Relaxed surfaces of RhCoAs (Pnma)

Miller indices refer to the conventional cell with roughly a = 5.9 Å, b = 3.8 Å, c = 7.1 Å. A slab's termination, or an adsorbate's site, needn't be the most stable one. Unless it was free, the lattice is the bulk crystal's, which may come from another functional.

A (100) slab (16 As, 16 Co and 16 Rh atoms), relaxed in r2SCAN:
48
Lattice="3.8011 0 0 0 14.4495 0 0 0 25.9957" pbc="T T F"
As 2.851 0.895 7.87
Co 0.95 2.179 7.855
As 2.851 8.12 7.87
Co 0.95 9.404 7.855
As 0.95 4.521 8.312
As 0.95 11.746 8.312
Rh 0.95 6.897 8.565
Rh 0.95 14.122 8.565
Rh 2.851 3.171 9.096
Rh 2.851 10.396 9.096
Co 2.851 5.795 9.887
Co 2.851 13.02 9.887
Co 0.95 1.665 10.484
Co 0.95 8.89 10.484
Rh 0.95 4.315 10.857
Rh 0.95 11.54 10.857
As 0.95 6.698 11.255
As 0.95 13.922 11.255
As 2.851 2.894 11.544
As 2.851 10.118 11.544
Rh 2.851 0.611 12.237
Rh 2.851 7.836 12.237
Co 2.851 4.871 12.855
Co 2.851 12.096 12.855
Co 0.95 2.353 13.141
Co 0.95 9.578 13.141
Rh 0.95 6.614 13.759
Rh 0.95 13.838 13.759
As 0.95 4.331 14.452
As 0.95 11.556 14.452
As 2.851 0.527 14.74
As 2.851 7.752 14.74
Rh 2.851 2.91 15.139
Rh 2.851 10.135 15.139
Co 2.851 5.559 15.512
Co 2.851 12.784 15.512
Co 0.95 1.43 16.109
Co 0.95 8.655 16.109
Rh 0.95 4.053 16.9
Rh 0.95 11.278 16.9
Rh 2.851 0.327 17.43
Rh 2.851 7.552 17.43
As 2.851 2.704 17.684
As 2.851 9.928 17.684
Co 2.851 5.045 18.14
As 0.95 6.33 18.126
Co 2.851 12.27 18.14
As 0.95 13.555 18.126

A (101) slab (16 As, 16 Co and 16 Rh atoms), relaxed in r2SCAN:
48
Lattice="3.8011 0 0 0 9.4252 0 0 0 31.7811" pbc="T T F"
As 0.95 5.727 7.247
Co 2.851 3.796 7.588
Rh 2.851 0.92 7.814
As 0.95 2.328 7.872
Co 0.95 8.083 8.059
Rh 2.851 6.264 8.677
Rh 0.95 4.321 9.383
As 2.851 8.556 9.489
Rh 0.95 0.679 9.828
Co 2.851 2.562 10.349
Co 0.95 7.137 10.581
As 2.851 4.984 10.735
Co 2.851 0.046 11.76
As 0.95 1.998 11.816
Co 0.95 4.381 12.309
Rh 2.851 6.501 12.552
As 0.95 7.958 12.818
Rh 2.851 2.574 13.254
Rh 0.95 0.619 13.879
As 2.851 4.697 14.26
Rh 0.95 6.174 14.564
Co 2.851 8.242 14.935
As 2.851 1.204 15.294
Co 0.95 3.214 15.276
Co 2.851 5.543 16.505
As 0.95 7.553 16.488
Co 0.95 0.515 16.847
Rh 2.851 2.583 17.217
As 0.95 4.06 17.521
Rh 2.851 8.138 17.902
Rh 0.95 6.183 18.527
As 2.851 0.798 18.964
Rh 0.95 2.256 19.229
Co 2.851 4.375 19.472
As 2.851 6.759 19.965
Co 0.95 8.711 20.022
As 0.95 3.772 21.046
Co 2.851 1.62 21.2
Co 0.95 6.195 21.433
Rh 2.851 8.078 21.953
As 0.95 0.201 22.292
Rh 2.851 4.436 22.398
Rh 0.95 2.493 23.105
Co 2.851 0.674 23.722
As 2.851 6.429 23.909
Rh 0.95 7.837 23.967
Co 0.95 4.961 24.193
As 2.851 3.03 24.535
